Relaxed surfaces of Ge3Cr2O12 (C2/c)

Miller indices refer to the conventional cell with roughly a = 26.5 Å, b = 5.4 Å, c = 4.8 Å, beta = 89.4°. A slab's termination, or an adsorbate's site, needn't be the most stable one. Unless it was free, the lattice is the bulk crystal's, which may come from another functional.

A (100) slab (4 Cr, 6 Ge and 24 O atoms), relaxed in r2SCAN+rVV10:
34
Lattice="4.6993 0 0 0 5.3971 0 0 0 25.0405" pbc="T T F"
O 1.793 2.022 7.134
O 4.142 3.375 7.134
O 4.487 0.526 7.296
O 2.137 4.871 7.296
Cr 1.184 0.978 8.099
Cr 3.534 4.419 8.099
O 2.724 0.676 9.222
O 0.375 4.721 9.222
O 0.405 2.047 9.367
O 2.755 3.35 9.367
Ge 3.518 1.812 10.372
Ge 1.169 3.585 10.372
O 1.97 2.113 11.372
O 4.319 3.284 11.372
O 4.332 0.601 11.522
O 1.983 4.796 11.522
Ge 1.175 0.873 12.52
Ge 3.524 4.524 12.52
O 2.716 0.601 13.518
O 0.367 4.796 13.518
O 0.38 2.113 13.669
O 2.73 3.284 13.669
Ge 3.531 1.812 14.669
Ge 1.181 3.585 14.669
O 1.945 2.047 15.674
O 4.294 3.35 15.674
O 4.325 0.676 15.818
O 1.975 4.721 15.818
Cr 1.166 0.978 16.942
Cr 3.515 4.419 16.942
O 2.562 0.526 17.744
O 0.213 4.871 17.744
O 0.557 2.022 17.907
O 2.907 3.375 17.907

A (021) slab (20 Cr, 30 Ge and 120 O atoms), relaxed in r2SCAN+rVV10:
170
Lattice="10.8381 0 0 5.434 13.0841 0 0 0 26.7839" pbc="T T F"
O 2.818 5.262 6.887
O 13.719 9.638 7.14
O 12.689 8.851 7.44
O 7.533 7.618 7.546
O 9.878 8.617 7.587
O 4.855 11.532 7.741
O 7.564 12.498 7.684
O 10.239 2.693 7.813
O 10.349 12.513 7.835
O 2.025 3.001 7.867
O 7.443 3.184 7.908
O 13.001 12.201 7.865
O 4.751 4.084 8.095
Cr 2.943 4.385 8.162
Cr 8.381 8.61 8.387
Ge 14.139 10.97 8.509
Ge 6.393 11.496 8.541
O 7.397 10.016 8.58
Ge 3.478 0.04 8.697
Cr 11.437 8.999 8.705
Ge 8.833 2.2 8.764
Cr 6.291 4.056 8.78
Ge 11.755 12.939 8.879
Ge 11.588 2.188 8.976
O 6.808 5.482 9.088
O 10.173 0.972 9.442
O 4.765 1.209 9.399
O 2.269 5.275 9.35
O 11.457 7.639 9.436
O 7.506 1.165 9.508
O 9.822 5.345 9.506
O 4.567 9.73 9.45
O 10.226 10.019 9.467
O 12.793 10 9.496
O 2.106 1.082 9.583
O 8.499 8.017 9.956
O 3.517 7.543 10.222
O 14.241 11.869 10.227
O 8.796 12.12 10.247
O 8.779 3.142 10.302
O 6.102 3.249 10.286
O 3.371 3.352 10.282
O 11.48 3.351 10.286
O 6.184 12.035 10.279
O 11.572 12.006 10.428
O 6.057 7.84 10.504
Cr 4.518 8.634 10.692
Cr 10.098 4.603 10.846
Ge 4.614 2.197 10.923
Ge 15.513 13.001 10.932
Ge 10.1 10.944 10.982
Cr 2.227 4.393 11.208
Ge 12.986 10.877 11.224
Ge 2.119 0.019 11.255
Ge 7.598 2.158 11.339
Cr 7.452 8.591 11.393
O 11.511 5.343 11.489
O 6.063 1.185 11.744
O 0.638 0.976 11.778
O 6.109 9.746 11.834
O 14.237 9.707 11.792
O 8.79 9.935 11.823
O 11.496 9.918 11.816
O 8.853 0.95 11.895
O 3.424 1.155 11.914
O 8.931 5.258 11.894
O 3.136 5.447 11.866
O 5.944 5.371 11.861
O 7.672 7.598 12.536
O 10.317 7.691 12.47
O 2.01 3.179 12.618
O 4.69 3.174 12.579
O 10.096 3.324 12.622
O 4.533 7.795 12.635
O 10.092 11.953 12.58
O 15.52 12.031 12.567
O 7.395 3.301 12.667
O 7.464 11.921 12.69
O 12.875 12.07 12.691
O 12.805 7.828 12.8
Cr 5.906 4.5 13.143
Ge 5.975 0.025 13.219
Ge 11.367 2.205 13.223
Cr 11.354 8.603 13.17
Ge 6 10.885 13.228
Ge 3.422 2.188 13.555
Cr 8.905 4.47 13.614
Cr 14.354 8.573 13.64
Ge 8.893 10.869 13.561
Ge 14.285 13.048 13.565
O 7.455 5.245 13.984
O 7.385 1.004 14.093
O 1.958 1.152 14.094
O 4.888 5.279 14.148
O 12.865 9.773 14.117
O 4.74 1.042 14.217
O 10.168 1.12 14.204
O 12.587 5.475 14.248
O 10.164 9.749 14.162
O 4.732 9.899 14.205
O 7.412 9.894 14.166
O 9.943 5.382 14.314
O 6.285 7.626 14.918
O 3.477 7.702 14.923
O 11.328 7.815 14.89
O 5.998 11.918 14.87
O 11.407 12.123 14.888
O 11.47 3.139 14.961
O 8.764 3.155 14.968
O 3.312 3.327 14.95
O 6.023 3.367 14.991
O 14.197 11.888 15.04
O 8.784 12.098 15.006
O 8.749 7.73 15.295
Cr 1.97 4.482 15.391
Ge 12.662 10.915 15.445
Ge 7.303 13.054 15.529
Ge 7.273 2.196 15.56
Cr 7.195 8.68 15.576
Ge 10.159 2.13 15.802
Ge 4.747 0.072 15.852
Cr 10.162 8.471 15.938
Ge 4.808 10.877 15.861
Cr 4.903 4.439 16.092
O 3.364 5.234 16.28
O 8.687 1.068 16.356
O 0.626 0.953 16.537
O 3.238 1.038 16.505
O 6.051 9.721 16.502
O 8.78 9.723 16.498
O 14.158 9.824 16.497
O 11.481 9.932 16.482
O 6.018 1.204 16.557
O 5.904 5.53 16.561
O 11.76 5.057 16.828
O 7.316 11.992 17.201
O 7.467 3.073 17.288
O 10.034 3.054 17.317
O 4.855 3.343 17.333
O 8.803 5.435 17.348
O 10.437 7.728 17.278
O 12.754 11.909 17.276
O 10.086 12.102 17.342
O 7.152 7.798 17.433
O 15.495 11.865 17.385
O 13.452 7.591 17.696
Ge 8.672 10.885 17.808
Ge 8.505 0.134 17.905
Cr 13.969 9.017 18.004
Ge 11.427 10.873 18.02
Cr 8.823 4.075 18.079
Ge 5.944 13.034 18.087
Ge 3.029 1.578 18.243
O 2.025 3.057 18.204
Ge 6.121 2.103 18.275
Cr 11.879 4.463 18.397
Cr 6.479 8.688 18.622
O 4.671 8.99 18.689
O 9.911 0.56 18.949
O 7.259 0.872 18.919
O 12.817 9.89 18.876
O 7.397 10.073 18.917
O 4.567 1.542 19.043
O 10.021 10.381 18.971
O 1.858 0.575 19.1
O 10.382 4.457 19.197
O 12.727 5.456 19.238
O 7.571 4.222 19.344
O 6.541 3.436 19.643
O 6.604 7.812 19.897

A (100) slab (8 Cr, 12 Ge and 48 O atoms), relaxed in r2SCAN+rVV10 with the first 40 atoms held:
68
Lattice="4.6993 0 0 0 5.3971 0 0 0 38.1246" pbc="T T F"
O 4.333 0.601 11.522
O 1.983 4.796 11.522
Ge 1.175 0.873 12.52
Ge 3.524 4.524 12.52
O 2.716 0.601 13.518
O 0.367 4.796 13.518
O 0.38 2.113 13.669
O 2.73 3.284 13.669
Ge 3.531 1.812 14.669
Ge 1.181 3.585 14.669
O 1.945 2.047 15.674
O 4.295 3.35 15.674
O 4.325 0.674 15.817
O 1.975 4.723 15.817
Cr 1.169 0.974 16.94
Cr 3.519 4.423 16.94
O 2.571 0.532 17.741
O 0.221 4.865 17.741
O 0.555 2.02 17.901
O 2.905 3.377 17.901
O 4.127 0.679 20.224
O 1.777 4.718 20.224
O 2.111 2.167 20.383
O 4.461 3.23 20.383
Cr 3.513 1.724 21.184
Cr 1.163 3.673 21.184
O 0.357 2.025 22.307
O 2.707 3.372 22.307
O 2.737 0.651 22.451
O 0.387 4.746 22.451
Ge 1.151 0.887 23.456
Ge 3.501 4.511 23.456
O 4.302 0.586 24.456
O 1.952 4.811 24.456
O 1.966 2.098 24.606
O 4.315 3.299 24.606
Ge 3.507 1.826 25.604
Ge 1.158 3.571 25.604
O 0.35 2.098 26.602
O 2.699 3.299 26.602
O 1.793 2.022 7.134
O 4.142 3.375 7.134
O 4.487 0.526 7.296
O 2.137 4.871 7.296
Cr 1.184 0.978 8.099
Cr 3.534 4.419 8.099
O 2.724 0.676 9.222
O 0.375 4.721 9.222
O 0.405 2.047 9.367
O 2.755 3.35 9.367
Ge 3.518 1.812 10.372
Ge 1.169 3.585 10.372
O 1.97 2.113 11.372
O 4.319 3.284 11.372
O 2.712 0.585 26.753
O 0.363 4.812 26.753
Ge 1.164 0.886 27.753
Ge 3.513 4.511 27.753
O 4.277 0.651 28.758
O 1.928 4.746 28.758
O 1.958 2.023 28.903
O 4.307 3.374 28.903
Cr 3.498 1.72 30.026
Cr 1.149 3.677 30.026
O 0.195 2.173 30.828
O 2.545 3.224 30.828
O 2.89 0.677 30.991
O 0.54 4.72 30.991
